Relaxed point defects in HfTi3Si4O16 (P-4m2)

Each is one defect in a periodic cell, named by the atoms that it adds and removes. Nearby atoms may have rearranged, and its site needn't be the most stable one. Unless it was free, the lattice is the bulk crystal's, which may come from another functional.

One interstitial Hf atom (Hf5O64Si16Ti12, charge +4), loosely relaxed in r2SCAN:
97
Lattice="6.3646 6.3646 -5.9095 6.3646 -6.3646 -5.9095 -6.3646 6.3646 -5.9095" pbc="T T T"
O 6.081 5.027 -15.946
Si 6.082 6.081 -14.777
O 5.097 3.166 -14.379
O 7.548 3.211 -14.405
O 5.028 6.08 -13.608
Si 6.335 3.157 -13.327
Ti 3.142 6.338 -13.236
O 3.177 1.911 -12.883
O 9.502 1.952 -12.906
O 3.222 8.363 -12.927
O 3.055 4.357 -12.818
O 6.328 1.978 -12.228
O 6.402 4.319 -12.188
Hf 12.702 0.007 -11.807
Si 3.156 3.107 -11.782
Si 9.499 3.133 -11.822
Hf 6.372 6.336 -11.837
Hf 0.056 6.42 -11.822
O 4.26 -0.088 -11.551
O 10.685 0.036 -11.456
O 8.344 -0.041 -11.416
O 2.046 6.405 -11.425
O 4.406 6.472 -11.392
O 1.788 0.18 -10.805
O 8.318 3.138 -10.738
O 4.399 3.268 -10.71
O 1.998 9.585 -10.717
O 2.004 2.958 -10.576
Ti 6.418 3.196 -10.4
Ti -0.183 3.392 -10.425
Ti -0.026 9.505 -10.407
Si 3.279 -0.129 -10.311
Si 9.523 -0.032 -10.317
Si 3.221 6.488 -10.34
O 0.003 5.23 -10.003
O 6.337 -1.191 -9.888
O 6.325 1.243 -9.948
O 6.433 5.164 -9.914
O 0.038 7.618 -9.934
O -0.248 1.164 -9.706
O 9.531 -1.269 -9.264
O 3.232 5.261 -9.27
O 3.39 -1.299 -9.209
O 3.488 1.098 -9.209
O 9.577 1.183 -9.24
O 3.144 7.628 -9.222
Si 6.404 0.051 -8.863
Hf 1.573 1.574 -8.865
Ti 9.519 3.139 -8.857
Ti 3.524 3.521 -8.867
Si 0.051 6.403 -8.871
Ti 3.141 9.518 -8.879
O 7.563 -3.195 -8.457
O 7.63 3.143 -8.512
O 5.264 3.229 -8.465
O -1.299 3.39 -8.524
O 1.097 3.49 -8.524
O 5.16 -3.229 -8.447
O 1.165 -0.25 -8.028
O 7.619 0.039 -7.799
O -1.191 6.336 -7.845
O 1.243 6.322 -7.787
O 5.165 6.432 -7.821
O 5.23 0.004 -7.732
Ti -3.118 6.347 -7.547
Si 6.366 -3.206 -7.365
Si 6.49 3.22 -7.394
Si -0.13 3.279 -7.423
Ti 3.392 -0.184 -7.309
Ti 3.198 6.417 -7.335
O 2.959 2.003 -7.156
O 3.188 -2.021 -6.985
O -3.253 4.433 -6.989
O 3.27 4.397 -7.024
O 0.184 1.787 -6.934
O 6.36 -1.99 -6.288
O 6.407 2.045 -6.308
O 6.473 4.405 -6.343
O 6.355 -4.315 -6.187
O -0.09 4.256 -6.18
Si 3.107 3.156 -5.951
Si -3.16 3.204 -5.912
Hf -0.024 6.339 -5.913
O 2.05 -0.011 -5.637
O 4.375 -0.007 -5.537
O 4.356 3.055 -4.915
O 1.911 3.177 -4.85
O 4.345 -3.177 -4.84
O -1.934 3.113 -4.833
Si 3.159 -0.001 -4.459
Ti -0.017 3.247 -4.276
O 0.073 1.245 -4.098
O 3.136 -1.207 -3.377
O 3.171 1.197 -3.368
Si 0.054 0.054 -2.958
Ti 3.174 3.171 -2.958
O 1.246 0.074 -1.819

One interstitial Hf atom (Hf5O64Si16Ti12, charge +3, atomic moments summing to 0.9 μB), loosely relaxed in r2SCAN:
97
Lattice="6.3646 6.3646 -5.9095 6.3646 -6.3646 -5.9095 -6.3646 6.3646 -5.9095" pbc="T T T"
O 6.098 5.038 -15.936
Si 6.109 6.108 -14.777
O 5.091 3.17 -14.37
O 7.541 3.216 -14.401
O 5.039 6.098 -13.617
Si 6.33 3.162 -13.319
Ti 3.147 6.344 -13.233
O 3.169 1.911 -12.885
O 9.5 1.943 -12.908
O 3.22 8.356 -12.921
O 3.059 4.36 -12.827
O 6.325 1.977 -12.232
O 6.399 4.328 -12.188
Hf 12.703 0.005 -11.806
Si 3.158 3.112 -11.787
Si 9.491 3.125 -11.822
Hf 6.37 6.338 -11.838
Hf 0.055 6.419 -11.822
O 4.266 -0.091 -11.55
O 10.693 0.033 -11.455
O 8.343 -0.043 -11.412
O 2.045 6.408 -11.43
O 4.4 6.466 -11.392
O 1.799 0.186 -10.815
O 8.308 3.135 -10.736
O 4.407 3.251 -10.736
O 1.992 9.584 -10.722
O 1.989 2.983 -10.599
Ti 6.385 3.201 -10.365
Ti -0.17 3.378 -10.419
Ti -0.019 9.511 -10.41
Si 3.281 -0.146 -10.312
Si 9.528 -0.036 -10.324
Si 3.215 6.478 -10.329
O -0.017 5.234 -10.007
O 6.338 -1.199 -9.884
O 6.337 1.229 -9.95
O 6.442 5.176 -9.919
O 0.036 7.623 -9.932
O -0.232 1.184 -9.71
O 9.535 -1.274 -9.273
O 3.38 -1.326 -9.223
O 3.515 1.058 -9.205
O 9.581 1.175 -9.244
O 3.215 5.305 -9.235
O 3.14 7.653 -9.24
Si 6.404 0.044 -8.86
Hf 1.604 1.604 -8.867
Ti 9.515 3.132 -8.877
Ti 3.472 3.47 -8.867
Si 0.044 6.403 -8.874
Ti 3.135 9.514 -8.858
O 7.564 -3.196 -8.458
O 7.655 3.139 -8.493
O 5.306 3.213 -8.499
O -1.326 3.378 -8.51
O 1.059 3.515 -8.528
O 5.162 -3.227 -8.448
O 1.184 -0.233 -8.025
O 7.624 0.036 -7.801
O -1.198 6.337 -7.849
O 1.23 6.335 -7.785
O 5.177 6.442 -7.816
O 5.235 -0.017 -7.728
Ti -3.119 6.343 -7.54
Si 6.367 -3.206 -7.366
Si 6.48 3.214 -7.405
Si -0.146 3.28 -7.422
Ti 3.202 6.384 -7.369
Ti 3.379 -0.171 -7.314
O 2.984 1.988 -7.135
O 3.187 -2.023 -6.981
O -3.256 4.438 -6.977
O 3.253 4.406 -6.998
O 0.188 1.798 -6.92
O 6.369 -1.993 -6.289
O 6.409 2.045 -6.304
O 6.468 4.4 -6.342
O 6.353 -4.318 -6.193
O -0.091 4.264 -6.183
Si -3.163 3.201 -5.912
Si 3.112 3.157 -5.946
Hf -0.016 6.347 -5.912
O 2.047 -0.013 -5.631
O 4.372 0.002 -5.536
O 4.36 3.059 -4.906
O 4.342 -3.178 -4.844
O -1.927 3.109 -4.846
O 1.912 3.168 -4.849
Si 3.159 0 -4.458
Ti -0.02 3.246 -4.284
O 0.069 1.249 -4.095
O 3.138 -1.204 -3.377
O 3.17 1.198 -3.366
Si 0.056 0.055 -2.958
Ti 3.175 3.173 -2.958
O 1.249 0.07 -1.821

One interstitial Ti atom (Hf4O64Si16Ti13, charge +4), loosely relaxed in r2SCAN:
97
Lattice="6.3646 6.3646 -5.9095 6.3646 -6.3646 -5.9095 -6.3646 6.3646 -5.9095" pbc="T T T"
O 6.268 5.1 -15.957
Si 6.209 6.16 -14.799
O 5.13 3.199 -14.414
O 7.566 3.222 -14.403
O 5.076 6.205 -13.697
Si 6.344 3.172 -13.338
Ti 3.129 6.372 -13.309
O 9.496 1.924 -12.9
O 3.157 1.982 -12.902
O 3.116 4.414 -12.919
O 3.191 8.377 -12.932
O 6.353 2.008 -12.225
O 6.372 4.335 -12.206
Hf 6.348 0.016 -11.81
Si 9.53 3.081 -11.79
Si 3.128 3.207 -11.842
Hf 6.318 6.313 -11.811
Hf 0.02 6.408 -11.811
O 4.351 6.48 -11.453
O 1.968 -0.039 -11.407
O 4.346 0.03 -11.419
O 8.37 -0.04 -11.435
O 10.742 0.067 -11.392
O 2 6.402 -11.442
O 4.371 3.277 -10.76
O 1.964 3.247 -10.689
O 8.33 3.165 -10.723
O 1.953 9.582 -10.742
Ti 6.412 3.192 -10.403
Ti -0.089 3.328 -10.427
Si 3.178 6.514 -10.374
Ti -0.05 9.516 -10.409
Si 3.171 -0.049 -10.347
Si 9.536 -0.005 -10.32
O -0.011 5.194 -9.966
O 6.338 -1.18 -9.871
O 6.343 1.26 -9.946
O 6.331 5.161 -9.936
O -0.008 7.61 -9.934
O 0.147 1.245 -9.652
O 9.516 -1.231 -9.263
O 3.068 1.247 -9.305
O 3.232 5.301 -9.284
O 3.126 7.657 -9.256
O 3.251 -1.204 -9.212
O 9.539 1.204 -9.231
Ti 3.417 3.524 -9.037
Si 6.36 0.068 -8.856
Si -0.012 6.396 -8.859
Ti 3.13 9.537 -8.912
Ti 9.489 3.187 -8.833
O 5.13 -3.204 -8.451
O 7.54 -3.189 -8.462
O 5.163 3.16 -8.525
O 7.564 3.177 -8.508
O -1.269 3.334 -8.541
O 1.173 3.447 -8.444
Ti 1.544 1.623 -8.277
O 1.202 -0.214 -7.88
O 5.131 0.067 -7.779
O 7.565 0.051 -7.787
O 1.215 6.328 -7.8
O -1.231 6.35 -7.798
O 5.12 6.452 -7.834
Si 6.342 -3.194 -7.368
Si 6.371 3.189 -7.43
Si -0.16 3.337 -7.405
Ti -3.202 6.377 -7.401
Ti 3.168 6.401 -7.341
Ti 3.356 -0.276 -7.225
O 3.199 -2.071 -6.972
O 2.977 1.939 -7.015
O -3.2 4.421 -6.995
O 3.248 4.391 -7.042
O 0.176 1.858 -6.814
O 6.329 4.38 -6.382
O 6.313 -1.977 -6.307
O 6.33 2.032 -6.313
O 6.376 -4.324 -6.209
O -0.119 4.3 -6.168
Hf 6.359 6.347 -6
Si -3.192 3.209 -5.91
Si 3.112 3.206 -5.924
O 2.004 -0.056 -5.559
O 4.343 -0.059 -5.502
O 4.338 3.129 -4.867
O 4.389 -3.228 -4.834
O -1.973 3.156 -4.821
O 1.896 3.211 -4.844
Si 3.138 -0.01 -4.4
Ti -0.03 3.283 -4.261
O -0.001 1.262 -4.122
O 3.162 1.218 -3.352
O 3.13 -1.218 -3.331
Si -0.019 0.063 -3.002
Ti 3.17 3.184 -2.96
O 1.198 0.068 -1.923

One interstitial Ti atom (Hf4O64Si16Ti13, charge +3, atomic moments summing to 0.9 μB), loosely relaxed in r2SCAN:
97
Lattice="6.3646 6.3646 -5.9095 6.3646 -6.3646 -5.9095 -6.3646 6.3646 -5.9095" pbc="T T T"
O 6.282 5.109 -15.945
Si 6.248 6.179 -14.789
O 5.129 3.201 -14.404
O 7.562 3.226 -14.408
O 5.093 6.22 -13.704
Si 6.348 3.179 -13.335
Ti 3.131 6.374 -13.311
O 9.493 1.898 -12.893
O 3.152 1.985 -12.907
O 3.115 4.416 -12.936
O 3.191 8.371 -12.927
O 6.359 2.009 -12.231
O 6.38 4.345 -12.209
Si 3.134 3.215 -11.852
Hf 6.353 0.017 -11.815
Si 9.523 3.069 -11.795
Hf 6.32 6.326 -11.814
Hf 0.01 6.411 -11.813
O 4.347 6.469 -11.453
O 8.368 -0.054 -11.428
O 1.976 -0.039 -11.416
O 4.348 0.014 -11.445
O 10.746 0.053 -11.388
O 1.997 6.401 -11.445
O 4.387 3.296 -10.8
O 8.324 3.159 -10.72
O 1.953 3.271 -10.72
O 1.948 9.587 -10.748
Si 3.184 -0.027 -10.354
Ti 6.383 3.201 -10.392
Ti -0.085 3.331 -10.417
Si 3.174 6.498 -10.365
Ti -0.043 9.526 -10.405
Si 9.538 -0.014 -10.322
O -0.022 5.202 -9.971
O 6.329 -1.182 -9.868
O 6.332 1.254 -9.95
O 6.331 5.168 -9.936
O -0.004 7.617 -9.932
O 0.173 1.251 -9.661
O 3.117 1.313 -9.393
O 9.516 -1.235 -9.262
O 3.218 5.308 -9.265
O 3.127 7.67 -9.27
O 3.247 -1.181 -9.22
O 9.538 1.195 -9.231
Ti 3.366 3.462 -9.053
Si 6.342 0.069 -8.85
Si -0.013 6.399 -8.862
Ti 3.134 9.549 -8.904
Ti 9.484 3.183 -8.838
O 5.131 -3.203 -8.454
O 7.537 -3.185 -8.462
O 5.168 3.17 -8.54
O 7.567 3.172 -8.498
O -1.282 3.323 -8.533
O 1.147 3.502 -8.458
Ti 1.599 1.67 -8.293
O 1.233 -0.213 -7.871
O 5.119 0.064 -7.771
O 7.558 0.053 -7.791
O 1.208 6.335 -7.798
O -1.234 6.352 -7.805
O 5.121 6.449 -7.829
Si 6.339 -3.192 -7.368
Si 6.358 3.193 -7.435
Si -0.153 3.341 -7.412
Ti -3.204 6.371 -7.394
Ti 3.166 6.364 -7.36
Ti 3.311 -0.259 -7.198
O 3.199 -2.092 -6.982
O -3.204 4.416 -6.993
O 3.237 4.358 -7.029
O 3.019 1.863 -6.94
O 0.199 1.87 -6.814
O 6.324 4.38 -6.377
O 6.306 -1.976 -6.309
O 6.32 2.037 -6.313
O 6.369 -4.324 -6.212
O -0.122 4.304 -6.169
Hf 6.361 6.35 -5.992
Si -3.193 3.207 -5.909
Si 3.123 3.173 -5.914
O 1.995 -0.089 -5.528
O 4.345 -0.076 -5.474
O 4.382 -3.235 -4.831
O 4.345 3.132 -4.847
O -1.975 3.163 -4.82
O 1.899 3.202 -4.836
Si 3.139 -0.022 -4.385
Ti -0.029 3.283 -4.269
O -0.009 1.266 -4.118
O 3.127 -1.223 -3.312
O 3.158 1.214 -3.346
Si -0.023 0.064 -3.001
Ti 3.172 3.184 -2.958
O 1.194 0.068 -1.921

One interstitial Si atom (Hf4O64Si17Ti12, charge +4), loosely relaxed in r2SCAN:
97
Lattice="6.3646 6.3646 -5.9095 6.3646 -6.3646 -5.9095 -6.3646 6.3646 -5.9095" pbc="T T T"
O 6.181 5.148 -15.862
Si 6.177 6.294 -14.77
Ti 3.168 9.524 -14.718
O 5.104 3.187 -14.381
O 7.537 3.214 -14.429
O 5.12 6.323 -13.605
Si 6.331 3.2 -13.33
Ti 3.135 6.336 -13.241
O 3.182 1.916 -12.919
O 9.511 1.995 -12.936
O 3.209 8.344 -12.902
O 3.062 4.353 -12.847
O 6.404 4.405 -12.258
O 6.294 2.024 -12.225
Si 9.408 3.199 -11.87
Si 3.14 3.105 -11.804
Hf 6.306 6.378 -11.717
O 4.267 -0.07 -11.565
O 8.349 0.03 -11.415
O 10.68 0.038 -11.432
O 4.334 6.331 -11.368
O 2.002 6.365 -11.429
O 1.817 0.304 -10.852
O 8.242 3.15 -10.77
O 1.852 2.87 -10.731
O 4.333 3.259 -10.699
O 2.013 9.609 -10.714
Ti -0.304 3.363 -10.531
Ti 6.357 3.181 -10.406
Si 3.316 -0.063 -10.315
Si 9.515 0.012 -10.302
Si 3.152 6.377 -10.301
Ti -0.009 9.538 -10.324
O 6.341 -1.211 -9.966
O 6.284 1.236 -9.953
O 0.07 5.145 -9.962
O 0.014 7.593 -9.955
O -0.121 1.308 -9.869
O 6.42 5.141 -9.901
Si 1.581 1.554 -9.565
O 3.274 1.302 -9.291
O 3.342 -1.192 -9.203
O 9.536 -1.198 -9.214
O 9.59 1.235 -9.24
O 3.119 5.163 -9.214
O 3.166 7.591 -9.242
Ti 9.523 -3.166 -8.863
Si 6.374 0.009 -8.896
Si 0.049 6.381 -8.894
Ti 3.17 9.535 -8.922
Ti 3.465 3.383 -8.679
O 5.117 -3.187 -8.521
O 7.552 -3.184 -8.488
O 1.323 2.88 -8.463
O 7.645 3.141 -8.477
O -1.166 3.267 -8.54
O 5.268 3.251 -8.45
O 1.299 0.294 -8.238
O -1.199 6.346 -7.875
O 5.167 0.037 -7.796
O 7.586 0.025 -7.816
O 5.135 6.338 -7.797
O 1.239 6.393 -7.801
Ti -3.101 6.367 -7.593
Si 6.317 -3.197 -7.447
Si 0.019 3.139 -7.432
Si 6.49 3.205 -7.368
Ti 3.292 -0.034 -7.339
Ti 3.167 6.439 -7.347
O 3.097 -1.946 -7.018
O 3.3 1.98 -6.989
O -3.208 4.412 -7.033
O 3.232 4.39 -6.974
O 0.113 4.355 -6.393
O 6.233 -4.338 -6.306
O 6.29 -1.998 -6.338
O -0.043 1.983 -6.313
O 6.386 2.038 -6.284
O 6.469 4.382 -6.286
Hf 6.38 0.052 -5.938
Si -3.158 3.209 -5.924
Si 3.206 3.162 -5.875
Hf -0.01 6.353 -5.943
Hf 6.289 6.354 -5.926
O 2.009 0.033 -5.646
O 4.362 -0.058 -5.533
O 4.257 -3.124 -4.863
O -1.942 3.209 -4.851
O 1.98 3.174 -4.816
O 4.408 3.186 -4.796
Si 3.139 -0.007 -4.483
Ti 0.006 3.181 -4.439
O 0.033 1.213 -3.988
O 3.126 -1.21 -3.387
O 3.162 1.191 -3.384
Si 0.038 -0.004 -2.908
O 1.238 0.021 -1.789

One interstitial Si atom (Hf4O64Si17Ti12, charge +3, atomic moments summing to 0.9 μB), loosely relaxed in r2SCAN:
97
Lattice="6.3646 6.3646 -5.9095 6.3646 -6.3646 -5.9095 -6.3646 6.3646 -5.9095" pbc="T T T"
O 6.185 5.143 -15.862
Si 6.185 6.295 -14.775
Ti 3.192 9.521 -14.743
O 5.099 3.189 -14.375
O 7.532 3.214 -14.43
O 5.124 6.324 -13.611
Si 6.329 3.2 -13.328
Ti 3.135 6.343 -13.237
O 3.175 1.92 -12.921
O 9.504 1.992 -12.935
O 3.216 8.342 -12.895
O 3.054 4.355 -12.847
O 6.404 4.415 -12.272
O 6.288 2.022 -12.23
Si 9.403 3.193 -11.86
Si 3.129 3.108 -11.8
Hf 6.301 6.374 -11.714
O 4.263 -0.063 -11.556
O 8.345 0.038 -11.405
O 10.684 0.044 -11.423
O 4.336 6.328 -11.365
O 2.004 6.375 -11.43
O 1.81 0.298 -10.861
O 8.221 3.151 -10.773
O 1.828 2.861 -10.749
O 4.332 3.254 -10.716
O 2.012 9.614 -10.718
Ti -0.293 3.361 -10.557
Ti 6.337 3.176 -10.388
Si 3.306 -0.063 -10.308
Si 9.516 0.01 -10.301
Si 3.151 6.378 -10.297
Ti -0.002 9.535 -10.334
O 6.34 -1.216 -9.963
O 6.286 1.222 -9.962
O 0.067 5.163 -9.971
O 0.014 7.603 -9.951
O -0.124 1.298 -9.878
O 6.427 5.148 -9.905
Si 1.58 1.558 -9.57
O 3.271 1.296 -9.283
O 3.337 -1.201 -9.208
O 9.538 -1.203 -9.217
O 9.591 1.22 -9.227
O 3.114 5.181 -9.202
O 3.165 7.603 -9.25
Ti 9.522 -3.169 -8.86
Si 6.374 0.006 -8.894
Si 0.048 6.383 -8.897
Ti 3.168 9.534 -8.904
Ti 3.462 3.379 -8.648
O 5.118 -3.188 -8.533
O 7.55 -3.194 -8.496
O 1.338 2.876 -8.458
O 7.672 3.142 -8.469
O 5.31 3.235 -8.484
O -1.168 3.263 -8.52
O 1.301 0.292 -8.229
O -1.202 6.347 -7.875
O 5.167 0.04 -7.8
O 7.591 0.031 -7.822
O 5.135 6.334 -7.8
O 1.232 6.398 -7.798
Ti -3.1 6.363 -7.591
Si 6.315 -3.195 -7.454
Si 0.028 3.138 -7.436
Si 6.499 3.201 -7.379
Ti 3.288 -0.026 -7.328
Ti 3.168 6.419 -7.347
O 3.096 -1.955 -7.017
O 3.307 1.983 -6.97
O -3.205 4.42 -7.024
O 3.223 4.421 -6.93
O 6.306 -1.979 -6.381
O 0.122 4.352 -6.391
O 6.216 -4.35 -6.334
O -0.034 1.982 -6.314
O 6.394 2.037 -6.287
O 6.466 4.381 -6.292
Hf 6.379 0.043 -5.938
Si -3.157 3.21 -5.925
Si 3.209 3.174 -5.868
Hf -0.004 6.356 -5.948
Hf 6.283 6.354 -5.936
O 2.005 0.032 -5.635
O 4.367 -0.056 -5.523
O -1.936 3.213 -4.859
O 4.225 -3.138 -4.834
O 1.981 3.169 -4.811
O 4.41 3.185 -4.788
Si 3.143 -0.005 -4.481
Ti 0.005 3.179 -4.445
O 0.033 1.214 -3.986
O 3.124 -1.202 -3.381
O 3.16 1.195 -3.385
Si 0.036 -0.005 -2.908
O 1.242 0.02 -1.794

O in place of one Hf atom (Hf3O65Si16Ti12, charge -2), loosely relaxed in r2SCAN:
96
Lattice="6.3646 6.3646 -5.9095 6.3646 -6.3646 -5.9095 -6.3646 6.3646 -5.9095" pbc="T T T"
O 6.336 5.052 -15.674
Ti 9.479 3.176 -14.765
O 5.103 3.126 -14.321
O 7.6 3.156 -14.335
O 5.157 6.347 -13.672
Si 6.355 3.164 -13.312
Ti 3.222 6.356 -13.276
O 3.172 1.982 -12.899
O 9.546 2.002 -12.942
O 3.167 4.4 -12.891
O 3.183 8.309 -12.885
O 6.382 2.006 -12.183
O 6.352 4.347 -12.219
Hf 6.414 -0.005 -11.812
Si 3.159 3.182 -11.81
O 10.827 0.221 -11.609
O 2.072 0.011 -11.479
O 8.536 -0.009 -11.451
O 2.01 6.336 -11.458
O 4.368 6.357 -11.393
O 4.456 -0.021 -11.318
O 1.955 3.136 -10.716
O 4.378 3.172 -10.729
O 8.329 3.166 -10.746
O 1.999 9.555 -10.724
Ti 0 9.699 -10.492
Si 3.191 -0.011 -10.328
Si 9.679 0.041 -10.318
Ti 6.371 3.179 -10.348
Si 3.158 6.354 -10.338
Ti -0.013 3.153 -10.228
O 6.397 5.115 -9.956
O -0.015 7.607 -9.966
O 6.443 -1.27 -9.917
O 6.442 1.196 -9.909
O -0.017 5.162 -9.926
O 0.002 1.391 -9.636
O 9.678 -1.208 -9.298
O 3.084 5.122 -9.296
O 3.076 7.588 -9.297
O 3.162 -1.225 -9.236
O 3.176 1.196 -9.224
O 9.629 1.234 -9.246
Si 0.021 -0.002 -8.86
Si 6.408 -0.044 -8.865
Ti 3.189 3.174 -8.866
Si 6.364 6.342 -8.871
Si -0.046 6.412 -8.865
Ti -3.128 9.494 -8.862
O 5.129 -3.265 -8.482
O 5.169 3.189 -8.509
O 7.589 3.203 -8.493
O 7.571 -3.311 -8.434
O -1.221 3.287 -8.436
O 1.243 3.272 -8.432
O 4.969 6.359 -8.1
O 5.169 -0.079 -7.82
O 7.635 -0.08 -7.814
O 1.249 -0.03 -7.776
O -1.242 6.382 -7.765
O 1.203 6.385 -7.803
Ti 3.209 6.377 -7.5
Si 6.323 -3.313 -7.412
Ti 3.185 -0.006 -7.383
Si 0.01 3.206 -7.391
Si 6.373 3.172 -7.403
Ti -3.337 6.364 -7.247
O 3.197 -1.962 -6.981
O 3.195 1.987 -7.003
O -3.188 4.365 -7.009
O 3.229 4.41 -7.011
O 6.386 1.908 -6.413
O 6.374 -2.172 -6.279
O 0.003 1.998 -6.334
O 6.347 4.292 -6.253
O 0.029 4.356 -6.275
O 6.149 -4.464 -6.123
O 5.899 -5.896 -5.915
Si 3.181 -3.18 -5.91
Hf 6.37 -0.051 -5.917
Hf 0.014 -0.014 -5.911
Si -3.17 3.171 -5.911
Si 3.181 3.204 -5.919
O 2.019 0.016 -5.514
O 4.36 -0.015 -5.542
O 4.365 -3.182 -4.789
O -1.944 3.183 -4.846
O 1.962 3.196 -4.842
O 4.38 3.185 -4.828
Ti 0.009 3.142 -4.454
Si 3.2 0.01 -4.417
O 0.018 1.207 -4.058
O 3.205 -1.235 -3.394
O 3.232 1.258 -3.401
Ti 3.187 -3.116 -2.964
O 1.306 0.025 -2.053

O in place of one Hf atom (Hf3O65Si16Ti12, charge -4), loosely relaxed in r2SCAN:
96
Lattice="6.3646 6.3646 -5.9095 6.3646 -6.3646 -5.9095 -6.3646 6.3646 -5.9095" pbc="T T T"
O 6.368 5.052 -15.644
O 5.104 3.172 -14.324
O 7.579 3.153 -14.339
O 5.132 6.396 -13.674
Si 6.345 3.179 -13.299
Ti 3.177 6.376 -13.293
O 3.207 2.013 -12.924
O 9.473 2.038 -12.912
O 3.136 8.32 -12.87
O 3.182 4.448 -12.846
O 6.356 2.012 -12.191
O 6.352 4.373 -12.221
O 0.323 10.512 -12.041
Si 3.202 3.198 -11.818
Hf -0.006 6.336 -11.788
Si 3.198 9.527 -11.794
O 2.018 0.039 -11.452
O 10.609 0.09 -11.533
O 2.009 6.391 -11.431
O 4.364 6.413 -11.361
O 4.377 0.012 -11.289
O 8.293 0.007 -11.342
O 1.99 3.125 -10.744
O 4.416 3.159 -10.739
O 8.307 3.185 -10.742
Ti 0.009 2.988 -10.55
O 2.061 9.477 -10.632
Ti 0.051 9.687 -10.372
Si 3.123 0.008 -10.281
Si 9.557 0.029 -10.324
Ti 6.359 3.197 -10.296
Si 3.155 6.358 -10.3
O 6.361 -1.249 -9.915
O 6.361 1.227 -9.888
O -0.019 5.118 -9.922
O 6.385 5.157 -9.934
O -0.027 7.583 -9.928
O -0.021 1.336 -9.756
O 3.109 5.057 -9.365
O 3.112 -1.231 -9.24
O 9.595 -1.19 -9.248
O 3.137 1.213 -9.198
O 9.552 1.236 -9.236
O 3.085 7.571 -9.233
Si -0.011 0.015 -8.864
Si 6.355 -0.023 -8.858
Ti -3.141 3.239 -8.858
Si -0.048 6.35 -8.859
Ti -3.131 9.514 -8.908
Ti 3.143 3.223 -8.846
Ti 3.142 9.52 -8.849
O 5.142 -3.213 -8.477
O 7.594 -3.203 -8.502
O 5.156 3.2 -8.465
O 7.575 3.221 -8.5
O -1.287 3.192 -8.365
O 1.262 3.196 -8.396
O 4.86 6.583 -8.137
O 5.104 -0.064 -7.84
O 1.213 0.025 -7.767
O 7.599 -0.04 -7.825
O -1.258 6.366 -7.758
O 1.181 6.36 -7.767
Si 6.376 -3.214 -7.421
Ti 3.174 0.021 -7.363
Si 0 3.186 -7.403
Si 6.389 3.172 -7.378
O 5.792 5.611 -7.375
Ti 3.134 6.432 -7.205
Ti -3.307 6.379 -7.117
O 3.169 -1.941 -6.975
O -3.207 4.382 -6.952
O 3.184 4.41 -7.024
O 3.216 1.972 -6.942
O 6.294 1.862 -6.463
O 6.384 -1.991 -6.379
O 6.378 -4.352 -6.288
O 0.027 2.014 -6.282
O -0.004 4.356 -6.296
Si 3.158 -3.145 -5.894
Hf -0.001 0.005 -5.872
Si 3.215 3.224 -5.914
Hf -0.045 6.36 -5.905
O 4.34 -0.043 -5.562
O 2.006 0.003 -5.483
O 4.442 3.302 -4.868
O 4.382 -3.217 -4.842
O -1.929 3.165 -4.835
O 1.99 3.252 -4.849
Si 3.209 0.008 -4.406
Ti 0.026 3.144 -4.424
O 0.047 1.212 -3.986
O 3.329 1.36 -3.55
O 3.274 -1.28 -3.444
Si 0.093 -0.043 -2.852
O 1.569 0.14 -2.218

O in place of one Hf atom (Hf3O65Si16Ti12, charge -6), loosely relaxed in r2SCAN:
96
Lattice="6.3646 6.3646 -5.9095 6.3646 -6.3646 -5.9095 -6.3646 6.3646 -5.9095" pbc="T T T"
O 6.359 5.121 -15.727
O 5.145 3.198 -14.271
O 7.578 3.199 -14.269
O 5.138 6.383 -13.675
Ti 3.163 6.376 -13.313
Si 6.361 3.24 -13.213
O 3.195 2.035 -12.914
O 9.529 2.037 -12.919
O 3.218 4.442 -12.877
O 3.065 8.348 -12.843
O 6.359 2.046 -12.162
O 6.361 4.431 -12.141
Hf 6.358 0.007 -11.765
Si 3.185 3.224 -11.826
O -0.019 9.24 -11.783
Si 3.121 9.591 -11.795
O 1.997 0.066 -11.496
O 10.718 0.062 -11.496
O 1.971 6.405 -11.423
O 4.34 6.417 -11.38
O 4.356 0.035 -11.344
O 8.358 0.04 -11.341
O 4.395 3.208 -10.768
O 8.324 3.203 -10.772
O 1.984 3.203 -10.745
O 2.013 9.661 -10.604
Ti -0.003 3.069 -10.508
Si 3.104 0.037 -10.331
Si 9.613 0.037 -10.332
Ti 6.361 3.222 -10.326
Si 3.148 6.426 -10.305
Ti -0.005 9.642 -10.065
O 6.353 1.268 -9.96
O 6.356 -1.107 -9.906
O -0.005 5.112 -9.905
O -0.005 7.56 -9.906
O 6.358 5.193 -9.835
O -0.009 1.405 -9.702
O 3.052 -1.181 -9.259
O 9.663 -1.18 -9.257
O 3.13 5.158 -9.318
O 3.058 7.707 -9.347
O 3.131 1.246 -9.238
O 9.591 1.245 -9.237
Ti 3.184 -3.15 -8.883
Ti 9.535 -3.149 -8.881
Si -0.006 0.041 -8.861
Ti 3.177 3.257 -8.883
Si 6.359 0.141 -8.759
Si -0.005 6.332 -8.824
O 5.103 3.186 -8.586
O 7.614 3.183 -8.593
O 5.117 -3.138 -8.458
O 7.601 -3.141 -8.456
O -1.304 3.277 -8.389
O 1.288 3.272 -8.393
Si 6.362 5.891 -8.323
O 4.946 6.62 -8.061
O 4.998 -0.31 -7.893
O 7.722 -0.313 -7.897
O 1.217 0.022 -7.768
O -1.241 6.378 -7.761
O 1.233 6.38 -7.762
O 6.363 1.418 -7.488
Si 6.359 3.121 -7.478
Si 6.359 -3.163 -7.411
Ti 3.187 0.013 -7.399
Si -0.007 3.246 -7.443
O 6.369 4.757 -7.195
Ti -3.335 6.429 -7.221
Ti 3.323 6.427 -7.226
O 3.137 -1.919 -6.964
O -3.295 4.411 -6.995
O 3.276 4.41 -6.995
O 3.285 1.986 -6.937
O -0.01 2.027 -6.408
O 6.359 -4.28 -6.253
O 6.358 -1.934 -6.334
O -0.004 4.389 -6.307
Si 3.172 -3.141 -5.919
Hf 6.357 0.041 -5.941
Si 3.225 3.227 -5.883
Hf -0.009 0.103 -5.789
O 4.379 0.046 -5.513
O 2.012 0.059 -5.473
O -1.979 3.265 -4.871
O 1.958 3.26 -4.872
O 4.37 -3.162 -4.834
O 4.327 3.302 -4.689
Ti -0.009 3.155 -4.475
Si 3.202 0.065 -4.394
O -0.012 1.41 -4.112
O 3.221 -1.209 -3.416
O 3.298 1.344 -3.435
Ti 3.178 -3.106 -2.98
O 1.412 0.261 -2.16
